Relaxed structures from a DFT study of an adlayer of EtCp on Rh(211)

They can include metastable forms and reference structures, such as a clean host or a free molecule. Learned potentials proposed many of the starting structures, and made any amorphous part.

A slab (C35H45Rh120), relaxed in rev-vdW-DF2 with the first 60 atoms held:
200
Lattice="13.4753 0 0 -2.6951 13.2031 0 0 0 30" pbc="T T F"
Rh 6.738 0 6
Rh -0.27 1.32 6
Rh 6.199 2.641 6
Rh -0.808 3.961 6
Rh 5.66 5.281 6
Rh -1.347 6.601 6
Rh 5.121 7.922 6
Rh -1.887 9.242 6
Rh 4.582 10.562 6
Rh -2.426 11.883 6
Rh 2.156 0.44 6.778
Rh 8.624 1.76 6.778
Rh 1.617 3.081 6.778
Rh 8.085 4.401 6.778
Rh 1.078 5.721 6.778
Rh 7.546 7.042 6.778
Rh 0.539 8.362 6.778
Rh 7.007 9.682 6.778
Rh 0 11.002 6.778
Rh 6.468 12.323 6.778
Rh 11.05 0.88 7.556
Rh 4.043 2.2 7.556
Rh 10.511 3.521 7.556
Rh 3.504 4.841 7.556
Rh 9.972 6.161 7.556
Rh 2.965 7.482 7.556
Rh 9.433 8.802 7.556
Rh 2.426 10.122 7.556
Rh 8.894 11.443 7.556
Rh 1.887 12.763 7.556
Rh 0 0 8.334
Rh 6.468 1.32 8.334
Rh -0.539 2.641 8.334
Rh 5.929 3.961 8.334
Rh -1.078 5.281 8.334
Rh 5.39 6.601 8.334
Rh -1.617 7.922 8.334
Rh 4.851 9.242 8.334
Rh -2.156 10.562 8.334
Rh 4.312 11.883 8.334
Rh 8.894 0.44 9.112
Rh 1.887 1.76 9.112
Rh 8.355 3.081 9.112
Rh 1.347 4.401 9.112
Rh 7.816 5.721 9.112
Rh 0.808 7.042 9.112
Rh 7.277 8.362 9.112
Rh 0.27 9.682 9.112
Rh 6.738 11.002 9.112
Rh -0.269 12.323 9.112
Rh 4.312 0.88 9.89
Rh 10.78 2.2 9.89
Rh 3.773 3.521 9.89
Rh 10.241 4.841 9.89
Rh 3.234 6.161 9.89
Rh 9.702 7.482 9.89
Rh 2.695 8.802 9.89
Rh 9.163 10.122 9.89
Rh 2.156 11.443 9.89
Rh 8.624 12.763 9.89
Rh 5.111 7.923 10.643
Rh 4.564 10.566 10.648
Rh 13.192 1.318 10.662
Rh 6.186 2.637 10.651
Rh 12.655 3.959 10.674
Rh 5.641 5.271 10.654
Rh 12.1 6.597 10.681
Rh 11.566 9.238 10.659
Rh 11.035 11.886 10.656
Rh 4.03 13.196 10.655
Rh 2.14 0.449 11.408
Rh 8.611 1.756 11.408
Rh 1.599 3.071 11.424
Rh 8.08 4.378 11.413
Rh 1.058 5.709 11.397
Rh 7.527 7.034 11.399
Rh 0.506 8.345 11.402
Rh 6.984 9.697 11.409
Rh -0.016 11 11.391
Rh 6.452 12.319 11.431
Rh 11.055 0.878 12.218
Rh 4.037 2.204 12.19
Rh 10.511 3.535 12.208
Rh 3.504 4.838 12.242
Rh 9.977 6.126 12.215
Rh 2.955 7.468 12.204
Rh 9.433 8.818 12.189
Rh 2.422 10.104 12.197
Rh 8.898 11.45 12.181
Rh 1.89 12.771 12.187
Rh 0.008 0.008 13.038
Rh 6.443 1.314 12.986
Rh 12.932 2.632 13.038
Rh 5.92 3.955 12.999
Rh 5.383 6.597 12.982
Rh 4.846 9.252 12.98
Rh -2.149 10.586 13.005
Rh 4.312 11.879 13.033
Rh 12.368 5.25 13.055
Rh 11.825 7.968 13.169
Rh 8.855 0.429 13.671
Rh 1.356 4.416 13.687
Rh 7.763 5.723 13.674
Rh 0.76 7.006 13.703
Rh 7.23 8.342 13.664
Rh 0.296 9.702 13.692
Rh -0.282 12.297 13.673
Rh 1.833 1.756 13.834
Rh 8.305 3.086 13.772
Rh 6.677 10.969 13.849
Rh 10.765 2.209 14.45
Rh 9.56 7.467 14.399
Rh 9.12 10.104 14.435
Rh 2.126 11.43 14.404
Rh 4.253 0.828 14.468
Rh 3.744 3.497 14.488
Rh 3.229 6.182 14.528
Rh 2.695 8.813 14.509
Rh 8.558 12.736 14.467
Rh 10.155 4.865 14.803
C -1.343 8.014 15.332
C -0.445 6.841 15.407
H -0.939 9.013 15.578
H 7.886 1.053 15.804
C 8.375 2.035 15.797
C 7.65 3.275 15.788
H 6.561 3.352 15.791
H 0.433 4.417 15.935
C 12.22 5.685 15.867
H 5.862 8.002 15.922
C 1.986 1.791 15.987
H 0.475 6.942 16.008
C 10.856 7.638 15.981
C 6.928 10.916 16.011
C 2.956 0.705 16.231
C 4.809 7.843 16.16
H 0.935 1.675 16.273
C 9.733 2.287 16.297
C 2.718 3.043 16.308
H 12.429 3.563 16.304
C 8.514 4.331 16.341
C 10.963 6.215 16.329
C 3.836 8.874 16.346
C 8.038 9.97 16.275
H 5.913 10.682 16.347
C 7.489 12.256 16.28
H 7.031 5.856 16.405
C 4.207 6.567 16.408
C -0.526 4.516 16.485
H 4.071 9.921 16.536
C 9.232 10.725 16.529
H -0.047 12.885 16.459
C 4.24 1.256 16.589
C 4.082 2.715 16.59
C 9.777 3.709 16.642
C 2.8 6.794 16.629
C 2.559 8.256 16.635
H 7.875 8.937 16.589
C 8.9 12.152 16.558
H 6.843 13.061 16.621
H 2.224 3.938 16.678
H 4.763 5.662 16.653
H 10.393 8.323 16.701
H 12.298 0.953 16.921
H 10.245 1.575 16.948
H 10.151 10.347 16.983
H 2.699 12.706 17.019
H 4.784 3.374 17.105
C 7.849 5.487 17.051
H 2.14 6.086 17.131
H 10.826 12.894 17.064
H 6.267 1.027 17.246
H 8.53 6.338 17.185
H 1.456 9.997 17.194
H 10.504 5.89 17.261
H 0.515 8.508 17.3
C 9.773 13.133 17.295
C 5.29 0.538 17.394
H 10.457 4.04 17.424
C 1.514 8.933 17.485
C -0.263 4.698 17.986
H 0.226 5.662 18.2
H 6.602 4.202 18.317
H 0.383 3.892 18.37
C 7.288 5.057 18.416
H 12.275 4.678 18.565
C 9.549 13.087 18.814
C 4.948 0.518 18.892
H 6.735 5.884 18.888
C 1.843 8.817 18.982
H 3.991 0.004 19.068
H 11.208 0.156 19.068
H 8.098 4.753 19.096
H 2.823 9.266 19.205
H 9.735 12.079 19.212
H 12.918 0.586 19.33
H 4.859 1.54 19.291
H 1.879 7.763 19.3
H 3.033 13.198 19.466
H 1.084 9.33 19.591

A slab (C42H54Rh120), relaxed in rev-vdW-DF2 with the first 60 atoms held:
216
Lattice="13.4753 0 0 -2.6951 13.2031 0 0 0 30" pbc="T T F"
Rh 6.738 0 6
Rh -0.27 1.32 6
Rh 6.199 2.641 6
Rh -0.808 3.961 6
Rh 5.66 5.281 6
Rh -1.347 6.601 6
Rh 5.121 7.922 6
Rh -1.887 9.242 6
Rh 4.582 10.562 6
Rh -2.426 11.883 6
Rh 2.156 0.44 6.778
Rh 8.624 1.76 6.778
Rh 1.617 3.081 6.778
Rh 8.085 4.401 6.778
Rh 1.078 5.721 6.778
Rh 7.546 7.042 6.778
Rh 0.539 8.362 6.778
Rh 7.007 9.682 6.778
Rh 0 11.002 6.778
Rh 6.468 12.323 6.778
Rh 11.05 0.88 7.556
Rh 4.043 2.2 7.556
Rh 10.511 3.521 7.556
Rh 3.504 4.841 7.556
Rh 9.972 6.161 7.556
Rh 2.965 7.482 7.556
Rh 9.433 8.802 7.556
Rh 2.426 10.122 7.556
Rh 8.894 11.443 7.556
Rh 1.887 12.763 7.556
Rh 0 0 8.334
Rh 6.468 1.32 8.334
Rh -0.539 2.641 8.334
Rh 5.929 3.961 8.334
Rh -1.078 5.281 8.334
Rh 5.39 6.601 8.334
Rh -1.617 7.922 8.334
Rh 4.851 9.242 8.334
Rh -2.156 10.562 8.334
Rh 4.312 11.883 8.334
Rh 8.894 0.44 9.112
Rh 1.887 1.76 9.112
Rh 8.355 3.081 9.112
Rh 1.347 4.401 9.112
Rh 7.816 5.721 9.112
Rh 0.808 7.042 9.112
Rh 7.277 8.362 9.112
Rh 0.27 9.682 9.112
Rh 6.738 11.002 9.112
Rh -0.269 12.323 9.112
Rh 4.312 0.88 9.89
Rh 10.78 2.2 9.89
Rh 3.773 3.521 9.89
Rh 10.241 4.841 9.89
Rh 3.234 6.161 9.89
Rh 9.702 7.482 9.89
Rh 2.695 8.802 9.89
Rh 9.163 10.122 9.89
Rh 2.156 11.443 9.89
Rh 8.624 12.763 9.89
Rh 6.198 2.633 10.632
Rh 5.644 5.274 10.631
Rh 12.11 6.601 10.642
Rh 5.117 7.922 10.641
Rh 11.568 9.246 10.649
Rh 4.577 10.557 10.636
Rh 4.029 13.193 10.642
Rh 13.189 1.323 10.694
Rh 12.654 3.957 10.67
Rh 11.032 11.891 10.668
Rh 2.129 0.434 11.398
Rh 8.617 1.741 11.414
Rh 1.584 3.094 11.396
Rh 8.062 4.384 11.418
Rh 1.051 5.736 11.42
Rh 7.527 7.022 11.416
Rh 0.509 8.363 11.436
Rh 6.989 9.695 11.427
Rh -0.022 10.994 11.424
Rh 6.456 12.3 11.434
Rh 11.071 0.884 12.241
Rh 4.057 2.19 12.193
Rh 10.53 3.507 12.199
Rh 3.506 4.844 12.196
Rh 9.96 6.14 12.187
Rh 2.945 7.479 12.197
Rh 9.422 8.822 12.208
Rh 2.402 10.119 12.187
Rh 8.898 11.461 12.209
Rh 1.889 12.771 12.207
Rh 6.468 1.314 12.974
Rh 5.91 3.95 12.966
Rh -1.08 5.291 12.993
Rh 5.39 6.589 12.964
Rh 11.81 7.929 12.97
Rh 4.815 9.22 12.975
Rh 11.297 10.588 12.999
Rh 4.295 11.853 12.986
Rh 0.034 0.011 13.216
Rh -0.53 2.69 13.286
Rh 8.844 0.416 13.668
Rh 1.936 1.807 13.669
Rh 8.297 3.05 13.713
Rh 1.365 4.462 13.691
Rh 7.225 8.305 13.659
Rh -0.24 12.32 13.698
Rh 7.776 5.654 13.815
Rh 0.718 7.044 13.871
Rh 0.173 9.7 13.869
Rh 6.59 10.929 13.907
Rh 9.619 7.469 14.386
Rh 2.657 8.81 14.423
Rh 4.353 0.901 14.506
Rh 10.661 2.171 14.532
Rh 3.758 3.557 14.46
Rh 10.276 4.905 14.475
Rh 3.285 6.182 14.485
Rh 9.027 10.067 14.502
Rh 2.177 11.474 14.474
Rh 8.554 12.739 14.523
C 0.472 0.274 15.357
C 1.009 1.654 15.468
C -0.176 2.564 15.519
H 5.646 6.114 15.492
H 6.741 0.563 15.676
C -0.434 7.481 15.687
C -0.7 8.937 15.729
H -1.578 12.656 15.712
C 8.004 3.219 15.775
H -1.234 6.744 15.801
C 12.584 0.323 15.925
H 0.982 4.35 15.866
H -0.777 4.594 15.94
C 7.971 4.702 15.852
H 10.638 9.014 15.909
H 4.432 9.398 15.947
C 12.153 1.734 15.973
H 7.12 2.631 16.033
C 4.764 5.672 15.965
C 0.934 7.27 16.046
C 0.545 9.58 16.015
C 6.46 10.147 15.963
C 6.376 11.583 15.977
C 5.799 0.162 16.059
H -2.014 10.567 16.133
H 5.459 12.144 16.141
H 1.818 1.843 16.195
C 9.334 2.752 16.222
H 5.526 3.603 16.249
C 0.024 3.892 16.217
H 7.071 5.193 16.23
H 5.684 8.192 16.244
C 1.595 8.58 16.229
C 4.641 4.242 16.284
C 7.861 9.788 16.288
C 9.281 5.121 16.375
C -1.938 9.493 16.362
C 2.944 11.963 16.445
C 7.674 12.138 16.359
C 10.091 3.955 16.54
H 1.324 6.349 16.469
H 9.361 7.283 16.481
C 5.393 9.229 16.475
H 0.567 10.573 16.452
C 8.578 10.995 16.536
H 3.782 11.27 16.481
C 4.772 0.914 16.72
H 9.409 1.84 16.824
C 3.87 6.37 16.814
H 8.086 8.829 16.755
H 4.836 1.974 16.934
H 11.663 2.021 16.911
H 9.777 12.976 16.864
H 3.854 7.441 16.953
H 2.333 8.736 17.025
H 7.703 12.998 17.035
H 11.01 3.962 17.121
C 9.5 6.389 17.147
H 9.51 11.054 17.094
C 3.731 4.172 17.419
H 10.548 6.428 17.485
C 1.909 11.951 17.461
C 4.045 0 17.59
C 0.114 3.743 17.743
C 3.288 5.444 17.75
C 11.549 9.268 17.883
H 1.002 3.164 18.032
H 3.487 3.259 17.959
H 7.498 6.599 18.009
C 5.239 9.418 17.995
H 1.619 11.077 18.045
H 2.278 1.112 18.072
H 11.745 8.214 18.128
H 12.712 3.228 18.162
H 0.175 4.728 18.225
H 4.964 10.456 18.238
C 8.547 6.539 18.34
H 10.585 9.546 18.339
H 4.467 8.757 18.417
H -1.138 9.872 18.36
C 2.958 0.384 18.547
H 6.184 9.193 18.514
H 1.479 6.155 18.695
H -0.352 12.701 18.783
H 8.776 7.451 18.913
H 8.636 5.676 19.018
C 2.52 5.894 18.96
H 2.964 6.849 19.295
H 4.145 1.856 19.654
C 3.511 0.979 19.853
H 2.046 3.956 19.86
C 2.528 4.906 20.126
H 4.129 0.238 20.381
H 3.56 4.681 20.437
H 2.696 1.291 20.523
H 1.992 5.321 20.992

A slab (C42H54Rh120), relaxed in rev-vdW-DF2 with the first 60 atoms held:
216
Lattice="13.4753 0 0 -2.6951 13.2031 0 0 0 30" pbc="T T F"
Rh 6.738 0 6
Rh -0.27 1.32 6
Rh 6.199 2.641 6
Rh -0.808 3.961 6
Rh 5.66 5.281 6
Rh -1.347 6.601 6
Rh 5.121 7.922 6
Rh -1.887 9.242 6
Rh 4.582 10.562 6
Rh -2.426 11.883 6
Rh 2.156 0.44 6.778
Rh 8.624 1.76 6.778
Rh 1.617 3.081 6.778
Rh 8.085 4.401 6.778
Rh 1.078 5.721 6.778
Rh 7.546 7.042 6.778
Rh 0.539 8.362 6.778
Rh 7.007 9.682 6.778
Rh 0 11.002 6.778
Rh 6.468 12.323 6.778
Rh 11.05 0.88 7.556
Rh 4.043 2.2 7.556
Rh 10.511 3.521 7.556
Rh 3.504 4.841 7.556
Rh 9.972 6.161 7.556
Rh 2.965 7.482 7.556
Rh 9.433 8.802 7.556
Rh 2.426 10.122 7.556
Rh 8.894 11.443 7.556
Rh 1.887 12.763 7.556
Rh 0 0 8.334
Rh 6.468 1.32 8.334
Rh -0.539 2.641 8.334
Rh 5.929 3.961 8.334
Rh -1.078 5.281 8.334
Rh 5.39 6.601 8.334
Rh -1.617 7.922 8.334
Rh 4.851 9.242 8.334
Rh -2.156 10.562 8.334
Rh 4.312 11.883 8.334
Rh 8.894 0.44 9.112
Rh 1.887 1.76 9.112
Rh 8.355 3.081 9.112
Rh 1.347 4.401 9.112
Rh 7.816 5.721 9.112
Rh 0.808 7.042 9.112
Rh 7.277 8.362 9.112
Rh 0.27 9.682 9.112
Rh 6.738 11.002 9.112
Rh -0.269 12.323 9.112
Rh 4.312 0.88 9.89
Rh 10.78 2.2 9.89
Rh 3.773 3.521 9.89
Rh 10.241 4.841 9.89
Rh 3.234 6.161 9.89
Rh 9.702 7.482 9.89
Rh 2.695 8.802 9.89
Rh 9.163 10.122 9.89
Rh 2.156 11.443 9.89
Rh 8.624 12.763 9.89
Rh 6.192 2.637 10.634
Rh 5.651 5.278 10.641
Rh 11.576 9.241 10.647
Rh 4.579 10.555 10.643
Rh 4.034 13.193 10.636
Rh 13.185 1.311 10.65
Rh 12.646 3.969 10.666
Rh 12.109 6.601 10.676
Rh 5.116 7.92 10.65
Rh 11.032 11.882 10.662
Rh 2.113 0.431 11.398
Rh 8.603 1.76 11.421
Rh 1.587 3.092 11.411
Rh 8.082 4.394 11.418
Rh 1.061 5.708 11.428
Rh 7.538 7.035 11.439
Rh 0.51 8.371 11.418
Rh 7.01 9.669 11.427
Rh -0.021 10.986 11.403
Rh 6.47 12.303 11.417
Rh 11.045 0.869 12.19
Rh 4.032 2.214 12.181
Rh 3.502 4.847 12.181
Rh 9.949 6.132 12.243
Rh 2.962 7.487 12.223
Rh 9.438 8.794 12.218
Rh 2.433 10.126 12.188
Rh 8.897 11.446 12.223
Rh 1.888 12.755 12.17
Rh 10.488 3.526 12.251
Rh 5.905 3.952 12.94
Rh 6.453 1.286 12.969
Rh -0.545 2.672 12.953
Rh 5.383 6.588 12.972
Rh 4.82 9.235 12.955
Rh -2.154 10.573 12.999
Rh 4.322 11.88 12.983
Rh 12.365 5.249 13.077
Rh -1.617 7.92 13.091
Rh 13.463 0.047 13.187
Rh 8.864 0.409 13.664
Rh 1.935 1.754 13.68
Rh 7.752 5.661 13.748
Rh 0.847 7.071 13.657
Rh -0.268 12.333 13.66
Rh 8.297 2.993 13.815
Rh 7.208 8.312 13.819
Rh 0.251 9.77 13.838
Rh 6.664 10.985 13.837
Rh 1.366 4.336 13.871
Rh 4.312 0.878 14.381
Rh 10.816 2.144 14.473
Rh 3.806 3.491 14.474
Rh 3.197 6.15 14.465
Rh 9.673 7.481 14.517
Rh 2.634 8.822 14.5
Rh 9.099 10.088 14.484
Rh 2.166 11.512 14.458
Rh 8.592 12.702 14.522
Rh 10.107 4.794 14.854
C -1.042 7.155 15.032
C 0.025 0.904 15.249
H 5.99 2.992 15.403
C 12.165 5.74 15.437
H -0.007 7.474 15.357
H 1.111 1.061 15.48
C 6.975 3.467 15.476
C 12.624 2.067 15.597
H -0.454 5.08 15.571
H 5.197 7.931 15.646
C 5.994 8.676 15.588
C 5.725 10.123 15.596
H 4.724 10.537 15.648
H -0.431 3.062 15.666
C 7.163 4.92 15.656
C 11.385 7.971 15.697
H -1.514 11.768 15.741
H 11.458 9.045 15.821
H 6.319 5.565 15.917
C 10.211 12.937 15.942
C 8.121 2.75 15.961
C 7.349 8.482 16.005
C 0.45 9.958 16.009
C 6.904 10.789 16.039
H 7.234 0.819 16.093
C 1.763 4.199 16.098
C 8.447 5.048 16.338
C 2.146 5.61 16.277
C 1.502 8.959 16.317
C 7.972 9.796 16.311
H 10.588 10.848 16.323
C 1.085 11.265 16.274
H 8.975 0.824 16.4
C 11.558 1.6 16.444
C 2.984 3.405 16.421
H -0.555 9.789 16.4
C -2.38 11.823 16.427
C 9.059 3.76 16.469
H 0.82 3.861 16.538
C 11.149 5.75 16.467
C 10.581 7.111 16.492
H 7.699 7.563 16.471
H 6.883 11.767 16.52
C 11.691 0.167 16.581
C 8.042 1.384 16.587
C 4.063 4.342 16.568
C 3.554 5.702 16.552
H 1.403 6.346 16.558
C 2.73 9.636 16.587
C 2.47 11.08 16.6
H 0.52 12.149 16.574
H 2.407 1.334 16.729
H 1.258 7.998 16.761
H 5.025 4.072 17.002
H 8.665 5.884 16.994
H 4.058 6.541 17.036
H 3.582 9.186 17.102
C 2.991 2.125 17.222
H 11.025 2.195 17.181
H 2.946 13.062 17.216
H 4.031 1.751 17.264
H 9.745 3.515 17.27
H 9.964 7.454 17.326
H 4.32 11.948 17.28
H 8.471 12.813 17.359
C 3.237 12.03 17.47
H 11.794 4.059 17.645
C 8.692 9.922 17.648
H 9.629 9.344 17.66
C 11.409 5.079 17.8
H 8.985 10.966 17.806
C -1.922 12.041 17.874
H -1.378 12.992 17.977
C 7.796 1.488 18.101
H -0.071 5.917 18.123
H -1.253 11.23 18.203
H 6.818 1.951 18.315
H 10.476 4.998 18.386
H 7.815 0.497 18.574
H 8.568 2.102 18.59
C 2.462 2.346 18.648
H 1.399 2.638 18.633
C -1.046 5.874 18.63
H 10.699 12.078 18.567
H -1.385 6.907 18.799
H 7.543 8.414 18.758
C 7.802 9.482 18.822
H 6.859 10.051 18.832
C 2.944 11.758 18.955
H 3.025 3.145 19.155
H 3.253 10.741 19.241
H 1.865 11.849 19.158
H 2.551 1.429 19.25
H -0.893 5.401 19.611
H 3.473 12.47 19.605
H 8.312 9.65 19.783

A slab (C42H54Rh120), relaxed in rev-vdW-DF2 with the first 60 atoms held:
216
Lattice="13.4753 0 0 -2.6951 13.2031 0 0 0 30" pbc="T T F"
Rh 6.738 0 6
Rh -0.27 1.32 6
Rh 6.199 2.641 6
Rh -0.808 3.961 6
Rh 5.66 5.281 6
Rh -1.347 6.601 6
Rh 5.121 7.922 6
Rh -1.887 9.242 6
Rh 4.582 10.562 6
Rh -2.426 11.883 6
Rh 2.156 0.44 6.778
Rh 8.624 1.76 6.778
Rh 1.617 3.081 6.778
Rh 8.085 4.401 6.778
Rh 1.078 5.721 6.778
Rh 7.546 7.042 6.778
Rh 0.539 8.362 6.778
Rh 7.007 9.682 6.778
Rh 0 11.002 6.778
Rh 6.468 12.323 6.778
Rh 11.05 0.88 7.556
Rh 4.043 2.2 7.556
Rh 10.511 3.521 7.556
Rh 3.504 4.841 7.556
Rh 9.972 6.161 7.556
Rh 2.965 7.482 7.556
Rh 9.433 8.802 7.556
Rh 2.426 10.122 7.556
Rh 8.894 11.443 7.556
Rh 1.887 12.763 7.556
Rh 0 0 8.334
Rh 6.468 1.32 8.334
Rh -0.539 2.641 8.334
Rh 5.929 3.961 8.334
Rh -1.078 5.281 8.334
Rh 5.39 6.601 8.334
Rh -1.617 7.922 8.334
Rh 4.851 9.242 8.334
Rh -2.156 10.562 8.334
Rh 4.312 11.883 8.334
Rh 8.894 0.44 9.112
Rh 1.887 1.76 9.112
Rh 8.355 3.081 9.112
Rh 1.347 4.401 9.112
Rh 7.816 5.721 9.112
Rh 0.808 7.042 9.112
Rh 7.277 8.362 9.112
Rh 0.27 9.682 9.112
Rh 6.738 11.002 9.112
Rh -0.269 12.323 9.112
Rh 4.312 0.88 9.89
Rh 10.78 2.2 9.89
Rh 3.773 3.521 9.89
Rh 10.241 4.841 9.89
Rh 3.234 6.161 9.89
Rh 9.702 7.482 9.89
Rh 2.695 8.802 9.89
Rh 9.163 10.122 9.89
Rh 2.156 11.443 9.89
Rh 8.624 12.763 9.89
Rh 6.726 -0.001 10.636
Rh 13.187 1.327 10.645
Rh 6.195 2.644 10.637
Rh 5.117 7.921 10.649
Rh 4.577 10.557 10.648
Rh 11.037 11.866 10.64
Rh 12.64 3.965 10.684
Rh 5.646 5.281 10.658
Rh 12.11 6.602 10.673
Rh 11.569 9.233 10.658
Rh 2.126 0.431 11.384
Rh 8.603 1.768 11.421
Rh 1.577 3.072 11.399
Rh 8.066 4.401 11.435
Rh 1.054 5.725 11.384
Rh 0.513 8.379 11.412
Rh 7.01 9.665 11.421
Rh -0.023 10.983 11.408
Rh 6.463 12.304 11.394
Rh 7.537 7.032 11.452
Rh 11.06 0.847 12.174
Rh 4.005 2.208 12.197
Rh 10.491 3.546 12.231
Rh 3.485 4.852 12.216
Rh 9.96 6.149 12.228
Rh 2.983 7.509 12.227
Rh 9.429 8.796 12.23
Rh 2.431 10.129 12.188
Rh 8.898 11.424 12.201
Rh 1.884 12.764 12.172
Rh -2.684 13.164 12.937
Rh 6.426 1.291 12.973
Rh 5.856 3.949 12.951
Rh 5.385 6.636 12.988
Rh 4.843 9.254 12.975
Rh -2.149 10.547 13.014
Rh 4.32 11.889 12.983
Rh -1.583 7.936 13.143
Rh 12.896 2.635 13.186
Rh 12.365 5.282 13.173
Rh 8.831 0.43 13.648
Rh 1.338 4.401 13.637
Rh 0.879 7.064 13.63
Rh -0.272 12.329 13.661
Rh 1.805 1.674 13.75
Rh 7.734 5.697 13.823
Rh 7.228 8.371 13.807
Rh 6.703 11.049 13.767
Rh 8.221 3.006 13.851
Rh 0.275 9.77 13.863
Rh 4.256 0.897 14.393
Rh 10.629 2.118 14.389
Rh 3.634 3.482 14.544
Rh 3.222 6.137 14.498
Rh 9.671 7.488 14.482
Rh 2.683 8.821 14.499
Rh 2.177 11.516 14.457
Rh 8.801 12.789 14.518
Rh 9.109 10.095 14.566
Rh 10.147 4.758 14.663
C -1.021 7.347 15.128
C -0.976 5.86 15.28
C -0.36 2.481 15.385
H -0.101 7.856 15.445
C 0.587 1.343 15.457
H 6.002 2.655 15.512
C 6.832 3.368 15.488
C 6.625 4.824 15.472
H 5.642 5.284 15.484
H 0.005 3.48 15.63
H 0.003 5.442 15.553
H 4.862 10.164 15.56
C 5.947 10.194 15.607
C 11.244 7.828 15.832
C 6.765 8.987 15.823
H -1.317 11.973 15.829
C 13.242 0.147 15.867
C 6.723 11.365 15.902
C 11.853 2.06 16.026
C 8.122 3.083 16.042
C 7.803 5.427 15.999
H 1.45 1.465 16.141
C 0.527 9.949 16.056
C 11.414 5.481 16.21
H 6.282 8.088 16.234
H 11.175 8.843 16.228
H 6.311 12.333 16.187
C 11.971 0.638 16.332
C 8.789 4.374 16.312
C 1.589 8.946 16.342
C 8.058 10.915 16.322
C 1.166 11.256 16.311
H 7.731 1.034 16.431
C 2.588 4.018 16.394
C 2.536 5.494 16.434
C 10.588 6.682 16.376
C 8.047 9.473 16.404
H -0.496 9.782 16.411
H 10.666 11.252 16.383
H 1.685 3.413 16.465
H 7.818 6.41 16.462
C -2.204 12.17 16.463
H 1.584 6.012 16.568
C 2.82 9.631 16.582
C 2.564 11.076 16.584
H 0.611 12.14 16.626
H 9.419 1.475 16.682
H 11.328 2.718 16.72
H 1.374 7.957 16.744
C 8.386 1.827 16.832
H 3.665 1.47 16.874
C 3.82 3.608 17.009
H 8.656 11.482 17.034
C 3.742 5.919 17.103
H 3.686 9.188 17.078
H 4.458 11.952 17.091
H 3.097 13.082 17.07
H 11.392 0.2 17.151
H 9.366 4.46 17.235
H 9.879 6.721 17.197
H 12.626 4.081 17.345
C 4.497 4.792 17.439
H 3.991 6.95 17.354
C 3.396 12.06 17.356
C 4.103 2.234 17.549
C 11.857 4.841 17.529
H 5.19 2.049 17.555
H 8.489 7.754 17.624
C 8.589 8.845 17.668
H 9.659 9.073 17.809
H 5.471 4.805 17.928
C -1.79 12.403 17.922
H 1.544 0.091 18.025
H 11.026 4.334 18.049
H -0.205 6.449 18.002
C 8.136 2.018 18.336
H -1.23 11.539 18.314
H 7.113 2.374 18.534
C -1.022 5.89 18.484
H 10.802 12.555 18.564
H 8.833 2.752 18.769
H 11.7 6.622 18.811
H 6.721 9.127 18.768
H 8.276 1.067 18.874
C 7.796 9.332 18.894
C 3.227 11.865 18.872
C 3.551 2.054 18.971
H 2.463 2.224 18.993
H 7.915 10.414 19.048
H 3.573 10.868 19.183
H 2.169 11.957 19.162
H 3.749 1.038 19.347
H -0.609 5.4 19.378
H 3.802 12.616 19.434
H 4.014 2.774 19.662
H 8.136 8.818 19.805
